Relaxed point defects in PdNiSi (Pnma)

Each is one defect in a periodic cell, named by the atoms that it adds and removes. Nearby atoms may have rearranged, and its site needn't be the most stable one. Unless it was free, the lattice is the bulk crystal's, which may come from another functional.

One Ni vacancy (Ni23Pd24Si24), relaxed in r2SCAN:
71
Lattice="6.1001 3.5435 6.9088 6.1001 -3.5435 -6.9088 0 14.174 6.9088" pbc="T T T"
Pd 5.936 -0.947 -4.614
Ni 8.326 -0.878 -3.008
Si 4.48 -0.89 -2.57
Pd 6.298 0.878 -2.329
Pd 6.321 4.43 -2.323
Pd 3.231 0.885 -1.123
Pd 9.392 0.887 -1.134
Si 7.521 2.652 -0.902
Si 7.524 6.207 -0.9
Ni 5.265 2.655 -0.436
Ni 5.278 6.207 -0.435
Ni 6.909 0.889 0.435
Ni 6.918 4.427 0.431
Ni 6.927 7.993 0.431
Si 4.659 0.888 0.903
Si 10.848 0.886 0.882
Si 4.673 4.429 0.9
Si 4.682 7.983 0.898
Pd 2.766 2.596 1.139
Pd 8.929 2.653 1.128
Pd 2.829 6.198 1.136
Pd 8.928 6.203 1.132
Pd 5.877 2.664 2.325
Pd 5.887 6.2 2.324
Pd 5.934 9.804 2.294
Si 7.73 4.425 2.55
Si 1.625 4.429 2.551
Si 1.631 7.977 2.554
Si 7.724 7.969 2.552
Si 7.725 11.516 2.568
Ni 3.872 4.424 3.015
Ni 9.978 4.421 3.013
Ni 3.882 7.98 3.013
Ni 9.966 7.975 3.02
Ni 3.885 11.519 3
Ni 8.33 2.657 3.89
Ni 2.229 6.196 3.891
Ni 8.322 6.199 3.894
Ni 8.323 9.736 3.899
Ni 2.234 9.751 3.885
Si 10.573 6.201 4.347
Si 4.48 9.748 4.343
Si 4.478 2.661 4.359
Si 4.479 6.198 4.351
Si 10.572 9.745 4.359
Pd 6.359 4.43 4.636
Pd 6.313 7.981 4.583
Pd 6.312 11.514 4.603
Pd 3.264 7.974 5.77
Pd 9.358 7.961 5.786
Pd 3.269 11.525 5.778
Pd 9.354 11.516 5.778
Si 7.507 6.159 6.03
Si 7.519 9.735 6.02
Si 1.412 13.326 6.028
Si 7.52 13.298 6.016
Ni 5.289 6.191 6.475
Ni 5.272 9.737 6.475
Ni 5.261 13.293 6.474
Ni 11.393 13.297 6.476
Ni 6.924 7.949 7.338
Ni 6.917 11.519 7.344
Si 4.681 7.96 7.807
Si 4.671 11.516 7.809
Pd 2.77 13.346 8.047
Pd 8.932 13.296 8.04
Pd 5.884 9.739 9.226
Pd 5.87 13.287 9.227
Si 7.731 15.063 9.458
Ni 3.872 15.061 9.938
Pd 6.332 15.058 11.498
